Relaxed crystal structures

FeNbO4 (C2/m), relaxed in r2SCAN+U+rVV10:
{"group": "C2/m", "cell": {"a": 12.517, "b": 3.831, "c": 6.68, "beta": 107.55}, "sites": [["Fe", "4i", 0.1985, 0, 0.3104], ["Nb", "4i", 0.1032, 0, 0.7277], ["O", "4i", 0.1369, 0, 0.0095], ["O", "4i", 0.2572, 0, 0.6476], ["O", "4i", 0.0543, 0, 0.3664], ["O", "4i", 0.3653, 0, 0.2995]]}

FeNbO4 (I-4m2), relaxed in r2SCAN+rVV10:
{"group": "I-4m2", "cell": {"a": 3.853, "c": 9.856}, "sites": [["Fe", "2a", 0, 0, 0], ["Nb", "2c", 0, 0.5, 0.25], ["O", "4e", 0, 0, 0.2125], ["O", "4f", 0, 0.5, 0.0478]]}

FeNbO4 (Pnc2), relaxed in r2SCAN+rVV10:
{"group": "Pnc2", "cell": {"a": 4.947, "b": 4.67, "c": 5.608}, "sites": [["Fe", "2a", 0, 0, 0.16], ["Nb", "2b", 0.5, 0, 0.7965], ["O", "4c", 0.1788, 0.2731, 0.3757], ["O", "4c", 0.331, 0.7288, 0.5988]]}

FeNbO4 (I41md), relaxed in r2SCAN+rVV10:
{"group": "I4_1md", "cell": {"a": 6.602, "c": 6.058}, "sites": [["Fe", "4a", 0, 0, 0.99], ["Nb", "4a", 0, 0, 0.5022], ["O", "8b", 0, 0.3003, -0.0155], ["O", "8b", 0, 0.3029, 0.4941]]}

FeNbO4 (P21212), relaxed in r2SCAN+rVV10:
{"group": "P2_12_12", "cell": {"a": 4.994, "b": 4.631, "c": 5.631}, "sites": [["Fe", "2a", 0, 0, 0.933], ["Nb", "2b", 0, 0.5, 0.399], ["O", "4c", 0.1706, 0.2754, 0.1351], ["O", "4c", 0.33, 0.7356, 0.3726]]}
